Relaxed point defects in IrTaO4 (I41md)

Each is one defect in a periodic cell, named by the atoms that it adds and removes. Nearby atoms may have rearranged, and its site needn't be the most stable one. Unless it was free, the lattice is the bulk crystal's, which may come from another functional.

O in place of one Ta atom (Ir12O49Ta11, charge -5), loosely relaxed in r2SCAN:
72
Lattice="6.7562 -6.7562 0 3.3781 -3.3781 8.9545 -3.3781 -10.1342 2.9848" pbc="T T T"
O 3.386 -4.698 1.348
O 3.411 -8.791 1.42
O 6.401 -8.225 1.355
Ta 3.557 -6.721 1.423
Ir -0.034 -3.442 1.367
O 0.07 -5.421 1.514
O 6.694 -7.997 2.826
O 2.021 -13.473 2.853
O 4.755 -13.516 2.906
O 5.354 -10.293 2.94
O 2.059 -6.708 2.946
O 1.379 -3.536 2.924
Ir 3.376 -3.384 2.931
O -1.413 -10.068 3.027
Ir 3.354 -10.105 3
Ta 0.072 -6.647 2.982
O 4.531 -6.645 2.98
O 1.354 -10.067 3.096
Ta 6.765 -9.68 4.133
O 3.244 -15.598 4.436
Ir 3.357 -13.617 4.41
O -0.037 -12.161 4.362
Ta -0.123 -10.122 4.444
O -0.005 -8.087 4.415
O -0.028 -5.42 4.447
O 3.366 -11.572 4.492
O 3.331 -8.707 4.549
Ir 3.342 -6.696 4.534
O 3.429 -4.666 4.544
O 7.037 -8.074 4.893
O 5.422 -10.091 5.739
Ta 3.42 -10.2 5.797
O 8.108 -10.21 5.814
O 1.378 -10.179 5.928
O 4.691 -13.565 6.008
O 1.991 -13.501 5.978
Ir 6.69 -13.53 5.985
O -1.14 -10.126 5.982
O 4.808 -6.773 6.024
Ta 3.306 -3.376 6.032
O 1.916 -6.797 6.05
Ir 6.741 -10.116 7.339
Ta 3.371 -6.854 7.287
O 3.409 -4.851 7.341
Ta 3.302 -13.6 7.374
O 3.457 -11.463 7.353
O 3.442 -8.839 7.355
O 0.005 -12.209 7.524
O 6.722 -12.092 7.46
Ir 0.071 -10.166 7.528
O 6.775 -8.146 7.51
O 6.739 -14.924 7.554
O 3.364 -15.391 7.704
Ta 6.699 -13.453 8.801
O 1.987 -6.813 8.797
O 4.723 -6.786 8.811
O 4.735 -13.382 8.917
O 1.998 -13.341 8.938
Ir 3.477 -10.152 8.935
O 8.102 -10.13 8.869
Ir 10.102 -10.102 8.887
O 5.468 -10.14 8.991
Ir 3.423 -16.777 9.08
O 5.411 -16.753 9.065
O 1.49 -10.11 9.055
Ta 6.841 -16.793 10.343
O 6.759 -14.779 10.38
O -0.035 -12.044 10.37
Ir 3.374 -13.394 10.475
O 3.441 -11.421 10.54
O 3.321 -15.359 10.564
Ta 3.385 -16.852 11.786

O in place of one Ta atom (Ir12O49Ta11, charge -7), loosely relaxed in r2SCAN:
72
Lattice="6.7562 -6.7562 0 3.3781 -3.3781 8.9545 -3.3781 -10.1342 2.9848" pbc="T T T"
O 6.624 -8.099 1.312
O 3.35 -4.671 1.303
Ir -0.015 -3.337 1.297
O 3.444 -8.783 1.44
Ta 3.583 -6.689 1.424
O 0.123 -5.379 1.448
O 5.436 -10.57 2.797
O 2.063 -13.451 2.853
O 4.757 -13.503 2.906
O 2.051 -6.652 2.933
Ta 0.071 -6.554 2.943
Ir 3.308 -3.36 2.909
O 1.257 -3.324 2.907
O -1.408 -10.053 2.993
Ir 3.437 -10.129 3.014
O 4.513 -6.462 2.965
O 1.394 -10.06 3.11
O 5.512 -8.408 3.826
O -0.016 -12.145 4.321
Ta 6.628 -9.646 4.31
O 3.215 -15.614 4.365
Ir 3.372 -13.628 4.417
Ta -0.123 -10.098 4.407
O 0.014 -8.066 4.399
O 3.398 -11.586 4.513
Ir 3.333 -6.683 4.531
O -0.015 -5.449 4.49
O 3.407 -4.646 4.529
O 3.204 -8.708 4.581
O 7.607 -8.172 4.959
Ta 3.369 -10.191 5.801
O 1.356 -10.224 5.93
O 5.373 -10.152 5.88
O 1.942 -13.552 5.954
O 4.718 -13.592 6.014
Ir 6.723 -13.551 6.003
O 8.177 -10.353 5.985
O -1.141 -10.138 5.956
O 4.808 -6.851 6.015
O 1.963 -6.808 6.081
Ta 3.314 -3.385 6.054
Ta 3.279 -13.636 7.329
O 3.517 -4.89 7.34
O 3.402 -11.504 7.352
Ir 6.752 -10.153 7.397
O 3.43 -8.858 7.375
Ta 3.413 -6.857 7.364
O 0.053 -12.228 7.521
O 6.688 -12.116 7.485
Ir 0.067 -10.179 7.524
O 6.829 -8.172 7.5
O 3.371 -15.433 7.646
O 6.752 -14.936 7.559
Ta 6.689 -13.47 8.825
O 1.945 -6.774 8.762
O 4.824 -6.738 8.781
Ir 3.367 -3.377 8.809
O 2.045 -13.366 8.943
O 4.718 -13.399 8.897
Ir 3.484 -10.172 8.935
O 8.135 -10.161 8.875
Ir 3.478 -16.852 9.001
O 5.465 -10.161 9.016
O 1.503 -10.086 9.033
O 5.436 -16.599 9.057
Ta 6.861 -16.784 10.321
O -0.039 -11.973 10.299
O 6.769 -14.766 10.386
O 3.32 -15.361 10.499
Ir 3.401 -13.391 10.478
O 3.453 -11.41 10.57
Ta 3.431 -16.833 11.73

O in place of one Ta atom (Ir12O49Ta11, charge -4, atomic moments summing to 0.9 μB), loosely relaxed in r2SCAN:
72
Lattice="6.7562 -6.7562 0 3.3781 -3.3781 8.9545 -3.3781 -10.1342 2.9848" pbc="T T T"
O 6.67 -8.075 1.345
O 3.401 -4.722 1.344
O 3.417 -8.798 1.436
Ta 3.558 -6.744 1.441
Ir -0.005 -3.281 1.387
O -0.029 -5.313 1.503
O 2.026 -13.493 2.849
O 4.732 -13.49 2.867
Ta 0.04 -6.667 2.856
O 2.029 -6.711 2.915
O 1.354 -3.683 2.885
Ir 3.349 -3.387 2.928
O -1.393 -10.11 2.963
Ir 3.397 -10.095 3.026
O 5.429 -10.092 3.009
O 4.543 -6.67 2.993
O 1.394 -10.089 3.081
O 7.544 -8.346 3.834
O -0.029 -12.146 4.349
O 3.32 -15.581 4.374
Ir 3.363 -13.627 4.388
Ta -0.12 -10.094 4.395
Ta 6.825 -10.051 4.362
O -0.014 -8.048 4.37
O -0.007 -5.42 4.429
O 3.371 -11.586 4.497
Ir 3.312 -6.689 4.532
O 3.366 -4.65 4.548
O 3.345 -8.708 4.579
O 6.37 -8.044 4.644
Ta 3.368 -10.21 5.819
O 1.363 -10.168 5.92
O 5.364 -10.215 5.853
O 8.116 -10.123 5.911
O -1.118 -10.035 5.934
O 1.979 -13.483 5.952
O 4.69 -13.549 5.983
Ir 6.69 -13.53 5.973
O 4.726 -6.722 6.046
O 1.909 -6.799 6.062
Ta 3.303 -13.611 7.34
Ta 3.327 -6.853 7.343
O 3.369 -4.849 7.349
O 3.393 -11.465 7.404
Ir 6.711 -10.125 7.408
O 3.415 -8.845 7.389
O 6.76 -14.92 7.545
O 0.026 -12.222 7.517
O 6.718 -12.101 7.471
Ir 0.05 -10.168 7.507
O 6.727 -8.143 7.498
O 3.317 -15.404 7.654
Ta 6.701 -13.46 8.807
O 1.973 -6.718 8.835
O 4.737 -6.748 8.815
O 4.739 -13.405 8.88
O 8.116 -10.13 8.89
Ir 3.361 -3.367 8.859
Ir 3.329 -16.829 9.004
O 5.339 -16.827 8.994
Ta 0.023 -13.489 9.045
O 2.023 -13.395 8.955
O 5.438 -10.158 9.039
O 1.455 -10.097 9.039
Ir 3.44 -10.14 8.974
Ta 6.767 -16.777 10.285
O -0.021 -12.002 10.344
O 6.757 -14.767 10.39
O 3.436 -15.43 10.517
Ir 3.421 -13.454 10.452
O 3.411 -11.482 10.525
Ta 3.379 -16.867 11.809

O in place of one Ta atom (Ir12O49Ta11, charge -6, atomic moments summing to 0.9 μB), loosely relaxed in r2SCAN:
72
Lattice="6.7562 -6.7562 0 3.3781 -3.3781 8.9545 -3.3781 -10.1342 2.9848" pbc="T T T"
O 6.758 -8.124 1.331
O 3.324 -4.668 1.304
Ir -0.018 -3.305 1.33
O 3.465 -8.781 1.434
Ta 3.536 -6.683 1.419
O 0.124 -5.34 1.45
O 5.437 -10.55 2.803
O 2.037 -13.462 2.854
O 4.762 -13.514 2.911
O 2.037 -6.665 2.94
Ta 0.054 -6.557 2.931
Ir 3.31 -3.358 2.909
O 1.262 -3.328 2.933
Ir 3.435 -10.129 3.006
O -1.396 -10.04 2.987
O 4.501 -6.469 2.95
O 1.399 -10.06 3.101
O 5.515 -8.405 3.834
O -0.038 -12.144 4.318
Ta 6.628 -9.641 4.333
O 3.267 -15.619 4.395
Ir 3.363 -13.633 4.409
Ta -0.111 -10.089 4.408
O 0.008 -8.059 4.393
O 3.386 -11.592 4.504
Ir 3.332 -6.688 4.523
O -0.028 -5.456 4.481
O 3.405 -4.651 4.522
O 3.205 -8.716 4.575
O 7.615 -8.166 4.954
Ta 3.37 -10.202 5.799
O 1.357 -10.223 5.927
O 5.377 -10.155 5.896
O 1.949 -13.553 5.954
O 4.699 -13.576 6.011
Ir 6.702 -13.548 5.997
O 8.176 -10.347 5.997
O -1.134 -10.134 5.953
O 4.839 -6.837 5.982
Ta 3.312 -3.386 6.033
O 1.929 -6.803 6.05
Ta 3.278 -13.629 7.345
Ta 3.409 -6.856 7.262
O 3.504 -4.88 7.333
O 3.394 -11.49 7.367
Ir 6.756 -10.154 7.412
O 3.417 -8.849 7.361
O 0.055 -12.226 7.52
O 6.705 -12.119 7.489
Ir 0.071 -10.181 7.522
O 6.816 -8.17 7.501
O 3.388 -15.427 7.648
O 6.764 -14.939 7.557
Ta 6.714 -13.478 8.819
O 1.998 -6.774 8.758
O 4.764 -6.757 8.768
Ir 3.374 -3.395 8.848
O 2.039 -13.365 8.947
O 4.741 -13.401 8.899
O 8.141 -10.161 8.909
Ir 3.467 -10.148 8.936
Ir 3.491 -16.848 8.996
O 5.442 -10.153 9.009
O 1.487 -10.1 9.048
O 5.445 -16.622 9.064
Ta 6.846 -16.797 10.339
O -0.043 -12.017 10.344
O 6.785 -14.778 10.388
O 3.31 -15.361 10.497
Ir 3.407 -13.391 10.469
O 3.454 -11.407 10.559
Ta 3.393 -16.831 11.729

Ir in place of one O atom (Ir13O47Ta12, charge +1), loosely relaxed in r2SCAN:
72
Lattice="6.7562 -6.7562 0 3.3781 -3.3781 8.9545 -3.3781 -10.1342 2.9848" pbc="T T T"
Ta 3.359 -6.674 1.265
O 3.394 -8.67 1.355
O 3.393 -4.679 1.422
O 0.049 -5.357 1.523
Ir 0.014 -3.355 1.533
O 6.696 -8.102 1.598
Ta 0.087 -6.784 2.81
O 1.961 -13.462 2.909
O 4.805 -13.416 2.87
O -1.246 -10.342 2.924
O 1.287 -10.11 2.937
Ir 3.323 -10.054 2.877
O 2.076 -6.764 2.894
O 4.603 -6.728 2.923
O 5.32 -10.1 3.019
Ta 6.487 -6.893 3.145
O 1.434 -3.397 3.055
Ta 6.744 -10.249 4.31
Ir 3.352 -13.398 4.41
O 0.035 -12.179 4.445
O 3.271 -11.306 4.442
O 0.045 -8.108 4.355
O 0.001 -5.453 4.357
Ta 0.062 -10.155 4.458
O 3.389 -8.803 4.515
O 6.829 -8.243 4.531
Ir 3.339 -6.79 4.501
O 3.351 -4.788 4.518
Ir 4.191 -15.538 4.641
Ta 3.269 -3.36 5.794
Ir 6.708 -13.51 5.936
O 5.446 -10.233 5.937
O 8.044 -10.202 5.913
O -1.43 -10.117 5.874
O 1.396 -10.1 5.883
Ir 0.057 -13.509 5.987
O 2.095 -13.501 6.013
O 4.661 -13.42 6.011
Ta 3.456 -10.143 5.97
O 1.927 -6.814 6.005
O 4.779 -6.815 6.037
Ir 6.795 -6.811 6.006
Ta 3.335 -6.719 7.298
O 3.289 -4.769 7.261
O 3.296 -11.502 7.416
Ir -0.02 -10.073 7.39
O 3.339 -8.753 7.383
O 3.358 -15.556 7.511
O 6.755 -14.817 7.505
Ta 3.363 -13.535 7.546
O 6.791 -12.207 7.517
O -0.039 -12.075 7.477
Ir 6.767 -10.184 7.492
O 6.757 -8.172 7.572
O 4.825 -13.456 8.847
Ta 6.661 -6.719 8.842
O 1.911 -13.529 8.853
Ir 3.301 -10.111 8.926
O 2.094 -6.757 8.929
O 4.68 -6.701 8.895
Ir 3.465 -3.472 8.915
O 5.447 -16.919 8.998
Ta 6.849 -13.53 8.984
O 1.271 -10.118 8.97
O 5.302 -10.1 8.97
O 8.22 -10.103 9
Ir 3.372 -13.532 10.302
O 3.392 -15.517 10.445
O 6.72 -14.917 10.385
O 0.033 -12.222 10.381
O 3.338 -11.534 10.429
Ta 6.744 -16.969 10.472

Ir in place of one O atom (Ir13O47Ta12, charge +3), loosely relaxed in r2SCAN:
72
Lattice="6.7562 -6.7562 0 3.3781 -3.3781 8.9545 -3.3781 -10.1342 2.9848" pbc="T T T"
Ta 3.361 -6.787 1.365
O 3.379 -4.767 1.395
O 3.44 -8.802 1.453
O 6.723 -8.064 1.518
Ir 0.003 -3.344 1.534
O 0.002 -5.331 1.584
Ta -0.048 -6.783 2.837
O 2.019 -13.524 2.917
O 4.693 -13.491 2.888
O 2.022 -6.753 2.893
O -1.383 -10.156 2.986
O 1.365 -10.103 3.01
Ir 3.356 -10.133 2.998
O 4.761 -6.546 3.025
O 1.409 -3.359 3.026
O 5.339 -10.174 3.051
Ta 6.731 -10.235 4.337
Ta 0.005 -10.069 4.332
O 6.752 -8.192 4.33
Ir 3.361 -13.586 4.442
O 0.001 -12.087 4.375
O -0.009 -8.066 4.434
O 0.026 -5.472 4.433
O 3.43 -15.608 4.46
O 3.361 -11.575 4.528
O 3.326 -8.719 4.501
Ir 3.275 -6.771 4.486
O 3.268 -4.673 4.501
Ta 3.36 -10.12 5.787
Ir 6.723 -6.754 5.802
Ta 3.537 -16.926 5.947
Ir 0 -13.476 5.884
O 1.338 -10.155 5.887
O 5.403 -10.142 5.882
O 8.047 -10.095 5.948
O 2.047 -13.55 5.999
O 4.753 -13.546 5.986
O -1.288 -10.093 5.956
O 4.725 -6.978 6.002
Ir 0.014 -6.778 6.009
O 1.984 -6.821 6.067
Ta 3.221 -3.323 6.065
Ir 2.046 -15.22 7.343
O 3.402 -4.83 7.325
O 3.312 -11.37 7.422
O 3.36 -8.861 7.429
Ta 3.42 -6.871 7.387
O 6.805 -14.939 7.545
Ta 3.63 -13.252 7.454
O 0.025 -12.23 7.516
O 6.734 -12.089 7.533
Ir 0.041 -10.18 7.492
Ir 6.711 -10.08 7.48
O 6.741 -8.067 7.48
O 2.063 -13.703 8.8
Ta 6.887 -13.5 8.815
O 5.329 -16.823 8.937
O 4.799 -13.553 8.91
O 2.081 -6.755 8.912
O 4.706 -6.752 8.932
Ta 6.75 -6.759 8.937
Ir 3.375 -3.397 8.859
Ir 3.354 -10.115 9.023
O 5.348 -10.141 9.037
O 8.134 -10.132 8.99
O 1.379 -10.112 9.052
Ta 6.695 -16.776 10.322
O 3.351 -15.628 10.409
O 6.747 -14.802 10.392
Ir 3.372 -13.606 10.41
O 0.018 -12.071 10.368
O 3.361 -11.588 10.507

Ir in place of one O atom (Ir13O47Ta12, charge -1), loosely relaxed in r2SCAN:
72
Lattice="6.7562 -6.7562 0 3.3781 -3.3781 8.9545 -3.3781 -10.1342 2.9848" pbc="T T T"
O 3.453 -8.803 1.411
O 6.642 -8.105 1.435
Ta 3.422 -6.813 1.37
O 3.336 -4.795 1.377
Ir -0.043 -3.349 1.475
O 0.069 -5.329 1.564
O 4.741 -13.314 2.942
O -1.387 -10.408 2.919
O 2.046 -6.788 2.88
Ta 0.034 -6.72 2.853
O 4.767 -6.636 2.882
Ir 3.37 -3.381 2.891
Ta 0.016 -13.498 3
O 2.062 -13.52 3.015
O 5.315 -10.192 3.034
Ir 3.303 -10.075 3
O 1.374 -3.359 2.983
O 1.291 -10.017 3.092
Ir 4.404 -15.568 4.166
Ta 6.754 -10.147 4.323
O 0.02 -12.092 4.375
O 6.739 -8.175 4.371
Ir 3.381 -6.71 4.443
O 0.091 -5.437 4.45
O 3.144 -11.396 4.534
Ta -0.103 -10.096 4.488
O 3.39 -8.694 4.539
O -0.076 -8.004 4.474
O 3.326 -4.673 4.453
Ir 3.422 -13.404 4.585
Ta 3.433 -16.869 5.884
O 5.371 -10.161 5.857
O 1.295 -10.079 5.941
Ta 3.357 -10.094 5.86
O 8.054 -10.067 5.893
Ir 6.759 -6.768 5.886
O 1.975 -13.526 6.027
Ir 6.786 -13.487 6.041
O 2.015 -6.991 5.986
O 4.766 -6.804 5.977
Ta 3.337 -3.412 5.99
O 4.803 -13.274 6.119
O -1.263 -10.405 6.113
O 3.151 -4.985 7.137
O 3.444 -15.487 7.35
Ta 3.407 -6.896 7.339
Ta 3.339 -13.468 7.377
O 3.28 -11.432 7.437
Ir 6.705 -10.076 7.435
O 0.057 -12.255 7.498
O 6.807 -12.058 7.536
O 3.418 -8.88 7.487
O 6.712 -8.043 7.485
O 6.72 -14.961 7.554
Ir 0.045 -10.222 7.573
Ir 3.289 -3.566 8.692
Ta 6.749 -13.505 8.796
O 2.015 -13.613 8.908
O 4.739 -13.436 8.87
O 8.105 -10.099 8.916
O 2.023 -6.829 8.855
O 4.707 -6.708 8.894
O 5.357 -16.917 9.034
Ir 3.379 -10.164 9.049
O 5.373 -10.195 9.029
O 1.41 -10.066 9.133
O 0 -12.103 10.335
Ta 6.71 -16.803 10.382
O 6.648 -14.793 10.394
Ir 3.389 -13.573 10.433
O 3.438 -15.608 10.452
O 3.306 -11.579 10.571

Ir in place of one O atom (Ir13O47Ta12, charge -3), loosely relaxed in r2SCAN:
72
Lattice="6.7562 -6.7562 0 3.3781 -3.3781 8.9545 -3.3781 -10.1342 2.9848" pbc="T T T"
O 3.507 -8.672 1.288
Ta 3.49 -6.686 1.302
O 6.689 -8.121 1.418
O 3.359 -4.688 1.385
Ir -0.019 -3.362 1.469
O 0.09 -5.339 1.56
O -1.318 -10.638 2.806
Ir 3.273 -9.979 2.861
O 2.091 -6.764 2.86
Ta 6.789 -6.831 2.925
Ta 0.083 -6.747 2.856
O 4.733 -6.66 2.9
O 2.048 -13.441 2.988
O 4.758 -13.283 2.955
O 5.301 -10.13 2.987
O 1.23 -10.002 3.02
O 1.336 -3.354 3.043
Ir 3.338 -3.357 2.963
Ir 4.227 -15.478 4.393
O -0.029 -12.132 4.405
O 3.175 -11.182 4.396
Ta 6.669 -10.162 4.362
Ta -0.281 -10.059 4.43
O 0.058 -8.025 4.413
O 0.081 -5.438 4.428
O 3.37 -8.773 4.53
O 6.66 -8.228 4.519
Ir 3.381 -6.764 4.469
O 3.318 -4.705 4.509
Ir 3.377 -13.266 4.585
O 5.351 -10.264 5.921
O 8.053 -10.095 5.905
Ir 6.776 -13.504 6.002
Ta 3.243 -10.185 5.966
O 1.257 -10.13 5.962
O 1.983 -7.031 5.975
O 4.784 -6.8 6.001
Ir 6.775 -6.807 5.968
Ta 3.328 -3.428 6.02
O 1.945 -13.48 6.052
O 4.792 -13.278 6.116
O -1.298 -10.499 6.125
O 3.103 -4.998 7.17
Ta 3.381 -6.887 7.304
O 3.458 -15.564 7.443
Ta 3.341 -13.576 7.366
O 6.704 -14.94 7.539
O 6.849 -12.101 7.506
O 3.249 -11.5 7.475
Ir 6.734 -10.11 7.462
O 3.441 -8.856 7.465
O 0.027 -12.234 7.571
Ir 0.018 -10.221 7.574
O 6.721 -8.11 7.559
Ir 3.464 -3.549 8.692
Ta 6.768 -13.5 8.827
O 4.778 -13.36 8.83
O 1.987 -13.67 8.855
O 8.225 -9.985 8.903
O 2.04 -6.862 8.861
O 4.71 -6.727 8.855
Ir 3.392 -10.149 9.029
O 5.384 -10.147 9.028
O 5.373 -16.983 9.085
O 1.422 -10.023 9.102
O 6.639 -14.821 10.342
Ta 6.765 -16.82 10.405
O 3.522 -15.536 10.417
Ir 3.399 -13.551 10.352
O 0.14 -12.091 10.351
O 3.277 -11.56 10.539
Ta 3.383 -16.795 11.875

Ir in place of one O atom (Ir13O47Ta12, charge +2, atomic moments summing to 1 μB), loosely relaxed in r2SCAN:
72
Lattice="6.7562 -6.7562 0 3.3781 -3.3781 8.9545 -3.3781 -10.1342 2.9848" pbc="T T T"
O 3.411 -8.804 1.442
Ta 3.372 -6.785 1.379
O 3.384 -4.768 1.41
O 6.728 -8.051 1.526
Ir -0.018 -3.335 1.523
O -0.008 -5.325 1.581
Ta -0.039 -6.787 2.823
O 2.04 -13.499 2.931
O 4.705 -13.515 2.874
O 2.021 -6.746 2.889
O -1.383 -10.144 2.984
O 1.382 -10.108 3.005
Ir 3.364 -10.127 2.996
O 4.77 -6.55 3.03
O 1.379 -3.386 3.03
O 5.343 -10.171 3.053
Ta 0.011 -10.074 4.313
O 6.759 -8.204 4.333
Ir 3.384 -13.554 4.444
O -0.008 -12.075 4.375
Ta 6.728 -10.238 4.351
O 0.017 -8.069 4.419
O 0.031 -5.479 4.426
O 3.423 -15.599 4.475
O 3.393 -11.551 4.531
O 3.332 -8.72 4.505
Ir 3.279 -6.772 4.487
O 3.295 -4.656 4.492
Ta 3.358 -10.108 5.805
Ir 6.708 -6.797 5.832
Ir -0.025 -13.465 5.883
O 2 -13.394 5.946
O 1.338 -10.145 5.885
O 5.405 -10.135 5.897
Ta 3.547 -16.906 5.97
O 4.816 -13.564 5.956
O -1.275 -10.087 5.952
O 8.061 -10.118 5.952
O 4.702 -7.008 6.035
Ir 0.044 -6.785 5.995
O 2.01 -6.817 6.076
Ta 3.244 -3.335 6.065
Ta 3.544 -13.274 7.291
O 3.405 -4.83 7.341
Ir 2.075 -15.258 7.388
O 3.319 -11.361 7.428
O 3.352 -8.86 7.448
Ta 3.404 -6.866 7.435
O 6.802 -14.943 7.536
O 0.009 -12.228 7.521
O 6.731 -12.099 7.514
Ir 0.043 -10.181 7.493
Ir 6.724 -10.097 7.492
O 6.776 -8.093 7.535
O 2.082 -13.72 8.818
O 4.721 -13.549 8.829
Ta 6.798 -13.503 8.802
O 5.324 -16.844 8.946
O 2.027 -6.75 8.908
Ta 6.763 -6.763 8.947
O 4.72 -6.749 8.943
Ir 3.378 -3.388 8.869
Ir 3.361 -10.12 9.031
O 5.358 -10.136 9.047
O 8.141 -10.141 9
O 1.385 -10.116 9.054
Ta 6.694 -16.779 10.313
O 3.352 -15.639 10.419
O 6.722 -14.8 10.386
Ir 3.38 -13.613 10.406
O 0.013 -12.072 10.364
O 3.379 -11.598 10.5

Ir in place of one O atom (Ir13O47Ta12, charge -2, atomic moments summing to 0.9 μB), loosely relaxed in r2SCAN:
72
Lattice="6.7562 -6.7562 0 3.3781 -3.3781 8.9545 -3.3781 -10.1342 2.9848" pbc="T T T"
Ta 3.458 -6.789 1.32
O 3.458 -8.769 1.358
O 6.667 -8.104 1.441
O 3.371 -4.773 1.371
Ir -0.036 -3.352 1.484
O 0.072 -5.336 1.567
Ta 0.062 -6.754 2.843
O 4.756 -13.314 2.942
O -1.331 -10.554 2.853
O 2.075 -6.765 2.859
O 4.732 -6.664 2.897
Ir 3.36 -3.372 2.899
Ta 0.012 -13.453 3.021
O 2.059 -13.462 3.001
O 5.296 -10.169 3.02
Ir 3.276 -10.037 2.952
Ta 6.77 -6.788 2.964
O 1.359 -3.377 3.009
O 1.247 -10.026 3.052
Ir 4.239 -15.524 4.304
Ta 6.709 -10.179 4.338
O 0.013 -12.075 4.4
O 6.716 -8.234 4.446
O 0.053 -8.008 4.439
O 0.082 -5.451 4.442
O 3.165 -11.316 4.493
Ta -0.222 -10.041 4.453
O 3.366 -8.71 4.54
Ir 3.371 -6.721 4.458
O 3.32 -4.673 4.472
Ir 3.404 -13.341 4.577
O 5.356 -10.187 5.887
O 1.275 -10.088 5.942
Ta 3.285 -10.09 5.899
O 8.054 -10.09 5.904
Ir 6.769 -6.795 5.903
O 1.967 -13.485 6.029
Ir 6.785 -13.498 6.022
O 2.006 -6.995 6
O 4.778 -6.822 5.982
Ta 3.327 -3.406 6.008
O 4.795 -13.288 6.113
O -1.287 -10.429 6.118
O 3.182 -4.991 7.139
Ta 3.415 -6.888 7.334
O 3.427 -15.501 7.397
Ta 3.338 -13.492 7.383
O 3.27 -11.445 7.444
Ir 6.717 -10.076 7.447
O 6.722 -14.966 7.542
O 0.036 -12.256 7.514
O 6.815 -12.066 7.514
O 3.425 -8.862 7.504
O 6.725 -8.048 7.52
Ir 0.035 -10.227 7.563
Ir 3.396 -3.56 8.689
Ta 6.768 -13.505 8.78
O 4.768 -13.404 8.837
O 1.993 -13.625 8.874
O 8.177 -10.069 8.904
O 2.033 -6.815 8.859
O 4.712 -6.716 8.9
Ir 3.383 -10.159 9.045
O 5.373 -10.172 9.026
O 5.367 -16.945 9.05
O 1.415 -10.051 9.119
O 0.06 -12.089 10.342
Ta 6.733 -16.795 10.39
O 3.464 -15.616 10.432
O 6.649 -14.789 10.367
Ir 3.4 -13.593 10.379
O 3.302 -11.594 10.546

Ir in place of one Ta atom (Ir13O48Ta11, charge -2), loosely relaxed in r2SCAN:
72
Lattice="6.7562 -6.7562 0 3.3781 -3.3781 8.9545 -3.3781 -10.1342 2.9848" pbc="T T T"
O 3.389 -8.824 1.427
O 6.577 -8.046 1.409
Ta 3.474 -6.774 1.399
O 3.377 -4.749 1.37
O 0.028 -5.323 1.546
Ir -0.007 -3.298 1.468
O 2.033 -13.521 2.887
O 4.754 -13.497 2.898
Ta 0.05 -6.698 2.876
O 2.073 -6.726 2.911
O 4.692 -6.737 2.928
Ir 3.379 -3.383 2.928
O -1.399 -10.109 3.003
Ir 3.386 -10.117 3.022
Ir 6.745 -6.757 2.955
O 1.381 -3.332 3.008
O 1.389 -10.111 3.07
O 5.392 -10.096 3.05
O 3.212 -15.606 4.392
Ir 3.386 -13.599 4.444
O 0.001 -12.147 4.357
Ta -0.062 -10.113 4.383
Ta 6.787 -10.05 4.38
O 0.008 -8.074 4.398
O 0.028 -5.408 4.421
O 3.389 -11.582 4.52
O 6.793 -8.114 4.517
Ir 3.392 -6.716 4.497
O 3.39 -4.674 4.523
O 3.367 -8.722 4.564
Ta 3.362 -10.194 5.826
O -1.34 -10.159 5.871
O 1.328 -10.175 5.882
O 5.384 -10.166 5.869
O 8.11 -10.144 5.931
O 1.998 -13.559 5.992
O 4.737 -13.553 6.019
Ir 6.736 -13.521 5.973
O 1.973 -6.786 6.03
O 4.782 -6.797 6.034
Ta 3.378 -6.859 7.338
O 3.402 -4.849 7.338
Ta 3.347 -13.586 7.36
O 3.371 -11.48 7.398
Ir 6.719 -10.138 7.439
O 3.389 -8.856 7.391
O 3.397 -15.525 7.495
O 6.739 -14.937 7.512
O 0.003 -12.223 7.504
O 6.731 -12.119 7.5
Ir -0.019 -10.185 7.451
O 6.735 -8.155 7.523
Ta 6.748 -13.508 8.809
Ir 3.366 -3.383 8.815
O 2.047 -13.496 8.922
O 4.733 -13.493 8.883
O 8.124 -10.158 8.921
O 2.022 -6.774 8.857
O 4.715 -6.751 8.866
Ta 6.755 -6.755 8.854
Ir 3.394 -16.883 8.993
O 5.387 -16.851 9.024
Ta 0.006 -13.515 9.004
O 5.393 -10.169 9.036
O 1.393 -10.091 8.998
Ir 3.398 -10.147 8.973
Ta 6.785 -16.802 10.349
O 0.035 -12.048 10.326
O 6.762 -14.795 10.4
O 3.389 -15.481 10.517
Ir 3.406 -13.491 10.462
O 3.414 -11.504 10.532
